Relaxed structures: amorphous Ga10Si8Se69.7Te12.3

A learned potential made each cell by melting and quenching, and set its density. DFT then relaxed only the atoms.

A cell of the glass (Ga8Se56Si6Te10), relaxed in r2SCAN-D3:
80
Lattice="13.5748 0 0 0 13.5748 0 0 0 13.5748" pbc="T T T"
Se 5.281 8.919 0.425
Se 10.325 5.32 0.513
Se 12.772 2.22 0.587
Se 2.378 5.011 0.77
Ga 12.5 4.564 1.033
Se 1.025 12.533 1.201
Se 5.478 3.11 1.273
Se 11.907 9.801 1.554
Ga 2.392 0.906 1.682
Se 6.961 4.879 1.742
Se 8.219 11.308 1.66
Se 4.742 0.051 2.192
Te 11.214 1.251 2.353
Te 9.269 4.035 2.44
Se 1.664 8.051 2.614
Ga 9.811 9.824 2.741
Se 4.214 11.421 2.737
Se 8.637 7.697 2.837
Ga 1.756 5.714 3.012
Te 12.939 12.498 3.113
Ga 6.513 10.719 3.295
Te 8.376 0.088 3.394
Ga 13.048 8.714 3.37
Se 13.012 4.854 3.487
Se 6.46 8.336 3.534
Se 1.402 2.07 3.67
Se 11.511 6.81 3.887
Se 3.724 5.137 4.267
Se 4.927 1.245 4.954
Se 6.465 2.996 4.962
Se 10.558 10.429 4.958
Ga 3.211 2.991 5.105
Te 2.716 9.271 5.078
Se 7.252 12.115 5.106
Te 1.087 13.51 5.089
Se 8.565 1.966 5.193
Se 0.244 10.01 5.318
Ga 10.17 7.077 6.18
Se 9.05 9.16 6.217
Se 8.341 5.522 6.42
Se 0.715 5.847 6.511
Se 3.729 10.79 7.021
Se 4.153 6.571 7.065
Se 11.303 3.51 7.396
Se 2.864 2.889 7.456
Te 11.294 0.061 7.704
Si 2.474 5.091 7.738
Si 12.65 5.271 7.994
Si 9.23 4.275 8.086
Se 11.483 7.176 8.185
Se 11.393 11.147 8.265
Se 1.923 11.353 8.361
Se 7.967 2.41 8.528
Se 7.696 11.78 8.622
Se 13.459 0.571 8.889
Se 0.912 9.277 8.889
Se 4.131 7.845 9.073
Se 6.432 8.364 9.316
Si 9.637 11.092 9.678
Se 13.573 4.396 9.882
Se 2.071 5.561 9.94
Se 6.133 10.615 9.94
Se 9.169 5.206 10.196
Se 9.49 8.905 10.314
Si 7.791 3.424 10.565
Se 5.55 3.764 11.032
Se 12.792 1.04 11.105
Se 0.551 9.547 11.204
Se 9.782 12.529 11.479
Se 3.031 0.04 11.868
Se 12.077 12.596 12.04
Se 2.215 8.436 12.346
Se 4.013 10.023 12.33
Se 8.369 2.287 12.477
Te 8.588 9.673 12.629
Te 5.454 13.475 12.601
Si 6.101 2.4 12.753
Se 6.991 7.69 12.973
Te 2.577 2.349 13.093
Se 0.448 5.811 13.276

A cell of the glass (Ga8Se56Si7Te10), relaxed in r2SCAN-D3:
81
Lattice="13.6198 0 0 0 13.6198 0 0 0 13.6198" pbc="T T T"
Se 5.581 7.874 0.165
Se 9.87 7.945 0.233
Se 7.644 13.439 0.31
Se 4.167 1.572 0.654
Se 0.483 11.935 0.785
Te 9.001 5.757 1.214
Se 13.508 8.068 1.632
Se 7.49 2.865 1.694
Se 2.15 5.667 1.726
Se 9.797 2.302 1.948
Si 11.332 8.397 2.011
Si 5.679 8.39 2.415
Se 6.679 10.468 2.443
Se 10.823 10.562 2.54
Se 12.551 1.098 2.827
Se 3.925 4.601 2.922
Se 3.597 8.954 3.228
Se 3.589 12.824 3.172
Se 6.789 6.78 3.544
Se 10.835 6.912 3.646
Si 4.75 10.884 3.58
Te 13.265 3.287 3.697
Te 9.79 0.667 3.938
Se 6.89 3.02 3.981
Se 7.199 0.735 4.365
Se 12.213 10.522 4.454
Se 2.045 12.032 4.76
Si 2.764 4.421 4.869
Se 1.688 2.411 5.014
Se 1.406 6.227 4.967
Ga 10.926 8.696 5.315
Ga 7.61 7.665 5.632
Se 11.777 3.796 5.701
Se 5.546 11.048 5.76
Se 8.853 9.594 6.006
Se 4.451 4.427 6.462
Ga 13.315 5.488 6.504
Se 8.457 5.611 6.553
Se 4.756 2.127 6.722
Te 3.453 11.974 6.895
Se 12.111 7.558 7.177
Se 5.673 8.031 7.165
Se 9.807 1.006 7.536
Ga 10.155 6.431 8.02
Se 3.018 1.606 8.312
Se 7.707 12.128 8.495
Se 0.73 5.137 8.623
Se 13.259 1.496 8.779
Te 6.552 6.401 8.831
Te 2.988 8.363 8.84
Te 7.729 1.002 9.144
Si 11.283 0.548 9.215
Se 10.452 4.288 9.232
Se 11.493 11.9 9.249
Ga 12.794 3.672 9.656
Se 5.987 11.2 9.722
Te 3.12 3.553 9.851
Se 9.279 7.725 9.863
Se 4.472 6.894 10.319
Se 1.073 7.983 10.505
Se 5.341 0.548 10.688
Se 1.216 12.126 10.764
Se 5.445 2.919 10.936
Ga 10.235 5.864 11.089
Si 12.603 11.856 11.234
Se 10.388 1.18 11.251
Te 7.113 10.067 11.828
Se 11.974 9.816 12.006
Se 13.019 3.897 12.053
Se 12.401 6.153 12.087
Se 2.158 8.854 12.383
Se 8.653 4.711 12.55
Se 8.717 11.746 12.615
Se 11.958 13.601 12.642
Si 2.04 12.576 12.878
Se 2.227 1.264 12.979
Se 4.053 11.544 13.065
Ga 5.416 13.522 13.09
Se 2.779 5.103 13.153
Te 5.326 5.361 13.301
Ga 0.206 9.689 13.539

A cell of the glass (Ga8Se56Si6Te10), relaxed in r2SCAN-D3:
80
Lattice="13.5748 0 0 0 13.5748 0 0 0 13.5748" pbc="T T T"
Se 9.694 6.828 0.028
Ga 1.057 12.117 0.102
Si 1.16 8.695 0.323
Se 2.628 0.301 0.481
Se 5.887 12.067 0.465
Se 2.352 6.751 0.662
Se 11.48 13.387 0.941
Ga 1.609 2.27 1.297
Se 10.265 3.195 1.358
Si 12.536 3.688 1.773
Se 3.761 3.438 1.932
Si 10.045 5.438 1.86
Se 13.031 11.876 1.89
Se 7.597 7.82 2.005
Te 5.354 0.393 2.07
Se 0.382 8.978 2.468
Se 7.753 1.017 2.732
Se 12.095 5.714 2.795
Si 2.189 7.612 2.812
Se 8.095 5.73 3.026
Se 0.034 2.244 3.136
Se 9.636 10.825 3.284
Se 4.118 8.533 3.527
Te 7.464 9.61 3.875
Se 3.446 3.447 4.232
Ga 8.701 13.146 4.34
Se 1.61 6.121 4.424
Se 2.375 13.391 4.618
Se 10.865 0.332 4.902
Se 5.132 4.767 5.133
Ga 3.798 6.841 5.203
Se 11.113 10.64 5.224
Se 11.181 8.255 5.366
Se 9.121 3.6 5.466
Se 4.307 0.655 5.717
Se 7.407 11.984 5.961
Te 0.789 1.061 6.154
Se 1.139 9.914 6.154
Se 8.928 5.72 6.386
Ga 13.106 8.278 6.82
Se 8.045 2.083 6.923
Ga 10.193 0.977 7.134
Ga 9.395 11.249 7.076
Se 0.514 6.179 7.398
Se 4.208 7.724 7.368
Se 4.436 11.042 7.465
Se 11.777 2.797 7.745
Si 2.758 9.484 7.675
Si 3.731 13.203 7.723
Se 8.385 9.221 7.99
Se 1.517 13.371 8.265
Te 10.51 5.464 8.44
Se 10.462 12.69 8.613
Te 5.861 4.486 8.887
Se 12.199 9.427 8.874
Se 5.184 0.657 9.167
Se 3.592 5.368 9.17
Te 10.062 8.113 9.562
Se 0.117 6.017 9.727
Se 2.263 9.614 9.897
Se 12.176 2.322 10.039
Ga 0.335 8.323 10.365
Te 7.794 11.34 10.548
Se 7.241 5.834 10.719
Se 10.03 1.929 10.832
Se 2.413 3.965 10.873
Se 5.598 10.231 10.989
Se 3.938 0.503 11.193
Se 13.49 12.624 11.575
Se 4.06 2.765 11.902
Te 9.111 3.973 12.135
Se 11.135 5.686 12.079
Se 7.111 1.804 12.249
Te 5.318 6.532 12.353
Se 11.317 12.432 12.371
Se 12.938 8.526 12.537
Se 6.166 8.817 12.858
Te 7.952 13.137 12.874
Se 2.631 10.311 13.399
Se 0.177 3.603 13.455

A cell of the glass (Ga8Se57Si7Te10), relaxed in r2SCAN-D3:
82
Lattice="13.677 0 0 0 13.677 0 0 0 13.677" pbc="T T T"
Te 0.595 13.559 0.005
Se 7.443 1.008 0.115
Te 10.482 5.753 0.094
Se 0.447 4.21 0.657
Te 5.629 6.683 0.65
Si 7.1 12.484 0.7
Se 10.957 13.543 0.748
Se 3.213 5.953 0.773
Se 8.086 9.037 0.88
Se 9.064 11.262 0.979
Te 12.318 2.222 1.119
Se 2.788 0.379 1.26
Se 9.024 5.78 2.142
Te 5.077 9.458 2.103
Si 7.084 1.219 2.346
Ga 2.41 7.206 2.67
Se 2.655 9.585 2.737
Se 6.173 12.834 2.766
Se 0.114 6.57 2.9
Se 5.734 2.862 3.243
Se 8.988 1.669 3.539
Se 10.549 9.044 3.616
Se 5.748 7.352 3.701
Te 12.615 11.093 3.891
Se 0.477 3.015 4.036
Se 10.479 5.148 3.996
Se 8.334 9.188 4.399
Se 3.783 6.52 4.548
Se 0.946 12.817 4.488
Si 7.27 2.375 4.873
Se 13.633 7.456 5.05
Ga 11.151 7.205 5.053
Se 12.512 2.074 5.412
Se 1.973 3.687 5.708
Se 4.891 11.09 5.803
Se 6.626 0.616 6.215
Se 11.802 4.092 6.323
Se 11.912 11.513 6.337
Se 7.752 3.934 6.474
Si 0.401 12.218 6.606
Ga 8.709 8.803 6.744
Te 0.558 5.25 7.179
Se 10.573 7.513 7.336
Te 3.043 0.485 7.417
Se 1.587 10.468 7.5
Se 8.507 11.177 7.499
Si 3.547 11.639 7.542
Se 6.499 8.03 7.587
Si 7.764 1.939 7.667
Ga 6.185 10.451 7.701
Se 9.877 1.078 7.824
Se 4.721 4.661 7.813
Se 0.601 0.246 8.112
Se 2.752 5.44 8.899
Se 11.793 10.746 9.418
Se 4.756 11.217 9.435
Si 6.063 4.169 9.641
Se 6.741 1.991 9.697
Se 10.557 2.44 9.66
Ga 9.407 11.077 9.721
Se 7.986 5.321 9.827
Ga 7.097 7.539 9.892
Se 13.132 7.137 10.204
Se 12.163 1.139 10.728
Se 12.76 4.716 10.83
Se 8.792 8.998 10.887
Te 3.459 1.124 11.15
Se 1.397 7.732 11.15
Se 8.698 12.871 11.064
Se 4.663 4.378 11.471
Se 5.366 7.956 11.58
Se 12.421 11.407 11.593
Se 2.094 12.801 11.632
Se 0.921 4.065 12.017
Ga 10.765 13.36 12.041
Ga 6.991 9.534 12.461
Se 5.651 11.464 12.968
Se 6.356 4.434 13.114
Te 12.135 9.385 13.222
Se 10.437 3.282 13.372
Se 0.839 8.722 13.352
Se 3.603 2.058 13.604

A cell of the glass (Ga8Se56Si6Te10), relaxed in r2SCAN-D3:
80
Lattice="13.5748 0 0 0 13.5748 0 0 0 13.5748" pbc="T T T"
Se 9.398 7.251 0.019
Te 12.177 4.906 0.571
Si 6.636 11.944 0.674
Se 2.296 2.574 0.761
Te 9.783 13.544 0.769
Se 8.795 11.221 0.928
Se 5.324 10.137 1.213
Se 1.193 10.212 1.16
Se 2.271 0.325 1.34
Se 5.713 6.155 1.273
Se 8.55 3.419 1.359
Ga 8.124 5.826 1.533
Se 12.95 11.395 1.999
Te 0.447 3.712 2.216
Se 6.075 13.383 2.372
Se 10.864 7.562 2.862
Si 5.407 11.337 3.16
Se 4.806 5.606 3.337
Se 9.11 6.282 3.708
Se 3.18 11.138 3.678
Se 10.429 9.606 4.045
Se 4.142 7.783 4.06
Se 12.577 10.403 4.153
Se 3.67 1.641 4.336
Se 1.848 7.796 4.431
Se 6.724 10.278 4.624
Te 13.088 1.045 4.711
Se 9.359 13.216 4.746
Se 7.42 2.947 4.974
Se 11.37 2.986 5.006
Se 1.133 4.495 5.664
Ga 1.918 2.254 5.783
Se 2.627 11.542 5.946
Ga 9.212 1.624 5.984
Ga 5.37 1.893 6.003
Ga 7.705 12.016 5.968
Se 7.186 6.758 6.406
Si 12.692 4.202 6.594
Se 11.669 6.226 6.694
Se 12.501 13.34 6.825
Ga 7.026 4.402 6.948
Te 1.854 8.745 6.932
Te 4.856 7.423 7.09
Se 6.09 13.347 7.271
Se 8.938 10.555 7.47
Se 4.902 3.598 7.601
Ga 4.445 11.565 7.554
Se 2.166 1.396 7.988
Se 5.691 9.537 8.15
Si 13.547 1.159 8.339
Se 9.072 1.762 8.351
Se 8.901 4.142 8.435
Se 12.111 9.29 8.38
Si 12.739 7.102 8.544
Se 12.522 3.206 8.622
Se 1.373 6.68 8.609
Se 9.945 12.279 8.688
Se 3.164 12.096 9.561
Se 8.673 8.363 9.851
Te 1.989 9.911 9.897
Se 12.935 0.076 10.247
Si 10.938 8.681 10.266
Se 11.833 6.585 10.596
Se 5.352 5.344 10.963
Ga 9.367 11.643 10.984
Se 3.404 3.94 11.069
Se 7.108 10.791 11.139
Te 7.199 3.589 11.161
Se 3.809 8.707 11.235
Se 4.413 1.899 11.625
Se 8.19 6.724 11.565
Se 9.656 0.32 11.827
Te 0.669 1.652 11.856
Se 11.149 10.215 11.884
Se 6.193 12.732 12.168
Se 2.539 7.35 12.815
Se 1.036 12.99 13.041
Te 0.301 8.374 13.088
Se 6.07 2.536 13.232
Se 10.333 3.308 13.388

A cell of the glass (Ga8Se57Si7Te10), relaxed in r2SCAN-D3:
82
Lattice="13.677 0 0 0 13.677 0 0 0 13.677" pbc="T T T"
Se 6.832 0.612 0.304
Se 1.686 5.996 0.29
Si 0.855 10.317 0.362
Se 4.66 3.866 0.532
Se 0.296 12.562 0.506
Te 7.104 3.192 0.707
Si 11.891 11.664 0.68
Se 12.445 9.49 0.943
Te 11.39 3.024 1.283
Ga 5.931 7.873 1.277
Se 7.767 6.187 1.637
Se 0.138 2.455 1.781
Se 2.483 9.692 1.774
Se 6.953 9.979 1.865
Se 3.623 2.505 2.127
Se 0.432 6.432 2.182
Se 10.575 12.451 2.352
Te 11.176 6.4 2.534
Se 4.619 7.076 3.134
Ga 0.766 4.233 3.228
Se 10.074 2.573 3.389
Si 6.65 6.252 3.643
Se 3.004 3.867 3.94
Si 6.894 9.639 4.111
Te 12.3 11.697 4.09
Se 6.474 4.139 4.435
Se 11.645 8.06 4.408
Se 5.671 0.356 4.549
Ga 10.822 4.549 4.472
Se 1.3 0.901 4.735
Se 1.56 7.747 5.041
Se 7.781 7.725 5.011
Se 4.844 10.256 4.974
Se 8.192 11.284 5.057
Se 12.772 0.265 5.218
Se 13.135 4.396 5.274
Si 6.095 12.035 5.59
Ga 13.113 6.774 5.87
Se 1.052 10.246 6.01
Ga 7.953 3.952 6.291
Se 3.013 6.585 6.386
Se 2.617 13.573 6.426
Se 9.814 5.342 6.476
Si 6.161 1.031 6.688
Se 11.041 10.582 6.771
Se 8.29 1.691 6.931
Se 4.58 2.527 7.518
Se 13.244 10.578 7.747
Se 5.855 12.701 7.767
Te 5.895 4.666 7.957
Se 13.128 6.966 8.222
Te 0.669 0.037 8.271
Se 6.51 8.334 8.322
Se 0.504 3.076 8.378
Se 10.148 8.98 8.414
Se 2.977 9.421 8.427
Ga 1.825 7.191 8.487
Se 10.528 3.366 9.184
Se 8.169 9.917 9.158
Se 4.778 8.873 9.842
Se 2.415 12.694 9.87
Si 12.545 2.575 9.951
Se 12.378 0.341 10.188
Se 8.383 0.158 10.323
Se 2.697 6.046 10.35
Ga 1.566 3.989 10.433
Se 6.636 4.27 10.467
Te 8.092 6.415 10.689
Se 3.408 2.607 11.121
Te 9.512 2.318 11.259
Te 6.174 0.229 11.576
Se 10.437 8.353 11.568
Se 13.273 3.627 11.819
Te 2.212 0.553 11.888
Se 1.467 9.556 12.007
Se 11.575 6.397 12.086
Se 9.591 5.109 12.415
Se 10.891 12.153 12.375
Se 8.75 11.13 12.559
Se 4.943 7.583 12.855
Ga 2.766 8.213 13.544
Se 9.081 9.039 13.501
